Relaxed structures from a DFT study of a free-standing (001) film of 6 cation layers cut from β (C2/m) Ga2O3; indexed on a 12.2 × 3.0 × 5.8 Å cell, 2×1 cell, with 4 HF taken up on each face per 37 Å² cell

They can include metastable forms, forms that only their symmetry keeps from distorting, and reference structures, such as a clean host or a free molecule. Many lattices were held, and may come from another functional. Learned potentials proposed many of the starting structures, and made any amorphous part.

A film (8 F, 24 Ga, 8 H and 36 O atoms), relaxed in r2SCAN+rVV10:
76
Lattice="6.0842 0 0 1.521 6.1232 0 0 0 35.7" pbc="T T F"
O 3.265 0.255 7.024
H 2.378 0.459 7.355
H 5.275 5.14 7.395
H 3.822 0.904 7.489
F 5.708 4.259 7.677
F 1.556 1.456 8.873
F 4.592 1.559 8.948
H 6.008 3.829 9.11
O 6.086 3.637 10.092
F 3.045 3.704 10.064
Ga 1.524 0.807 10.51
Ga 4.57 0.79 10.537
O 1.533 5.914 10.767
O 4.562 5.911 10.758
Ga 1.504 4.037 11.18
Ga 4.587 4.033 11.186
O 1.539 2.136 11.85
O 4.553 2.13 11.865
O 3.047 4.202 12.547
O 6.09 4.196 12.586
Ga 3.047 2.298 13.24
Ga 6.088 2.301 13.252
O 3.045 0.388 13.576
O 6.088 0.392 13.573
Ga 3.045 5.519 13.873
Ga 6.088 5.528 13.891
O 1.529 2.667 14.407
O 4.565 2.668 14.412
O 3.046 5.042 15.647
O 6.089 5.04 15.657
Ga 1.526 2.192 16.18
Ga 4.567 2.191 16.183
O 3.046 1.192 16.472
O 6.089 1.193 16.47
Ga 1.527 5.409 16.81
Ga 4.566 5.409 16.809
O 1.526 3.519 17.497
O 4.567 3.519 17.5
O 3.047 5.577 18.203
O 6.088 5.578 18.206
Ga 3.048 3.687 18.894
Ga 6.087 3.688 18.892
O 3.047 1.781 19.231
O 6.088 1.78 19.233
Ga 1.526 0.782 19.519
Ga 4.567 0.782 19.522
O 1.525 4.057 20.045
O 4.568 4.055 20.055
O 1.529 0.305 21.291
O 4.564 0.306 21.295
Ga 1.524 3.568 21.811
Ga 4.567 3.577 21.829
O 3.046 2.585 22.127
O 6.087 2.581 22.129
Ga 3.047 0.675 22.463
Ga 6.089 0.672 22.451
O 1.524 4.899 23.115
O 4.567 4.893 23.155
O 1.541 0.842 23.837
O 4.554 0.838 23.852
Ga 3.027 5.062 24.516
Ga 6.111 5.058 24.52
O 3.052 3.184 24.946
O 6.082 3.18 24.935
Ga 1.524 2.181 25.167
Ga 4.57 2.165 25.195
F 4.57 5.39 25.638
O 1.527 5.46 25.609
H 1.593 5.264 26.591
F 1.501 1.407 26.753
F 4.535 1.524 26.834
F 1.83 4.821 28.028
H 2.268 2.069 28.21
H 3.703 2.54 28.348
H 2.292 3.955 28.309
O 2.813 2.728 28.676

A film (8 F, 24 Ga, 8 H and 36 O atoms), relaxed in r2SCAN+rVV10:
76
Lattice="6.0842 0 0 1.521 6.1232 0 0 0 35.6" pbc="T T F"
O 0.209 0.261 6.987
H 5.403 0.456 7.312
H 2.238 5.153 7.355
H 0.757 0.917 7.455
F 2.687 4.28 7.635
F 4.568 1.468 8.824
F 1.52 1.584 8.909
H 2.949 3.846 9.069
F 6.063 3.724 10.022
O 3.02 3.654 10.052
Ga 1.502 0.81 10.495
Ga 4.54 0.827 10.464
O 1.495 5.931 10.714
O 4.55 5.934 10.724
Ga 1.521 4.053 11.145
Ga 4.523 4.057 11.139
O 1.488 2.149 11.824
O 4.559 2.154 11.807
O 3.027 4.216 12.545
O 6.067 4.222 12.506
Ga 3.026 2.32 13.21
Ga 6.068 2.317 13.197
O 3.029 0.411 13.532
O 6.07 0.406 13.535
Ga 6.071 5.538 13.834
Ga 3.029 5.546 13.851
O 1.502 2.688 14.37
O 4.552 2.686 14.366
O 3.031 5.059 15.617
O 6.071 5.061 15.608
Ga 1.507 2.212 16.142
Ga 4.551 2.211 16.139
O 3.029 1.213 16.428
O 6.071 1.211 16.433
Ga 1.509 5.427 16.77
Ga 4.554 5.429 16.771
O 1.51 3.538 17.458
O 4.554 3.537 17.459
O 3.034 5.596 18.166
O 6.074 5.597 18.164
Ga 3.035 3.707 18.854
Ga 6.074 3.705 18.853
O 3.036 1.8 19.19
O 6.079 1.799 19.196
Ga 1.517 0.8 19.482
Ga 4.557 0.801 19.483
O 1.512 4.074 20.006
O 4.557 4.072 20.016
O 1.519 0.322 21.253
O 4.556 0.323 21.255
Ga 1.516 3.585 21.772
Ga 4.557 3.591 21.789
O 3.036 2.599 22.083
O 6.079 2.598 22.096
Ga 3.037 0.69 22.424
Ga 6.08 0.688 22.414
O 1.516 4.916 23.077
O 4.561 4.908 23.115
O 1.53 0.853 23.803
O 4.54 0.857 23.811
Ga 3.017 5.082 24.494
Ga 6.1 5.068 24.468
O 3.048 3.204 24.894
O 6.082 3.191 24.913
Ga 1.525 2.195 25.131
Ga 4.559 2.181 25.156
F 4.569 5.395 25.601
O 1.503 5.483 25.572
H 1.447 5.257 26.549
F 1.625 1.405 26.707
F 4.577 1.561 26.805
F 1.257 4.797 27.976
H 0.833 2.05 28.186
H 5.471 2.505 28.249
H 6.867 3.929 28.253
O 6.345 2.712 28.613

A film (8 F, 24 Ga, 8 H and 36 O atoms), relaxed in r2SCAN+rVV10:
76
Lattice="6.0842 0 0 1.521 6.1232 0 0 0 35.6" pbc="T T F"
O 6.49 3.078 7.014
H 5.691 3.614 6.984
H 1.609 3.728 7.357
F 2.484 4.162 7.626
H 6.331 2.394 7.685
F 4.687 1.566 8.845
F 1.514 1.519 8.867
H 2.934 3.761 9.053
O 3.039 3.629 10.038
F 6.093 3.712 9.996
Ga 4.575 0.809 10.43
Ga 1.525 0.778 10.462
O 1.517 5.906 10.715
O 4.585 5.911 10.675
Ga 1.545 4.033 11.139
Ga 4.549 4.034 11.118
O 1.509 2.121 11.799
O 4.581 2.131 11.788
O 3.051 4.192 12.522
O 6.087 4.195 12.486
Ga 3.047 2.29 13.183
Ga 6.087 2.286 13.174
O 3.046 0.381 13.503
O 6.087 0.379 13.522
Ga 3.046 5.52 13.831
Ga 6.086 5.512 13.814
O 1.522 2.659 14.345
O 4.569 2.658 14.345
O 3.045 5.03 15.596
O 6.084 5.032 15.587
Ga 1.522 2.183 16.117
Ga 4.566 2.182 16.117
O 3.043 1.183 16.404
O 6.086 1.182 16.411
Ga 1.521 5.398 16.748
Ga 4.566 5.4 16.75
O 1.52 3.509 17.435
O 4.565 3.507 17.437
O 3.043 5.566 18.144
O 6.083 5.567 18.143
Ga 3.044 3.676 18.831
Ga 6.082 3.674 18.83
O 3.041 1.769 19.168
O 6.083 1.767 19.174
Ga 1.521 0.769 19.46
Ga 4.561 0.77 19.462
O 1.52 4.043 19.984
O 4.564 4.042 19.994
O 1.525 0.292 21.231
O 4.56 0.293 21.235
Ga 1.52 3.557 21.75
Ga 4.563 3.564 21.768
O 3.042 2.573 22.066
O 6.083 2.568 22.07
Ga 3.043 0.662 22.403
Ga 6.085 0.659 22.391
O 1.52 4.887 23.056
O 4.564 4.88 23.095
O 1.538 0.83 23.777
O 4.55 0.825 23.793
Ga 3.025 5.049 24.457
Ga 6.107 5.045 24.462
O 3.05 3.172 24.887
O 6.079 3.168 24.876
Ga 1.521 2.169 25.106
Ga 4.567 2.152 25.137
O 1.525 5.447 25.549
F 4.567 5.378 25.579
H 1.594 5.253 26.531
F 1.5 1.394 26.693
F 4.537 1.512 26.777
F 1.841 4.811 27.967
H 2.264 2.057 28.153
H 2.298 3.942 28.248
H 3.702 2.52 28.284
O 2.814 2.713 28.616
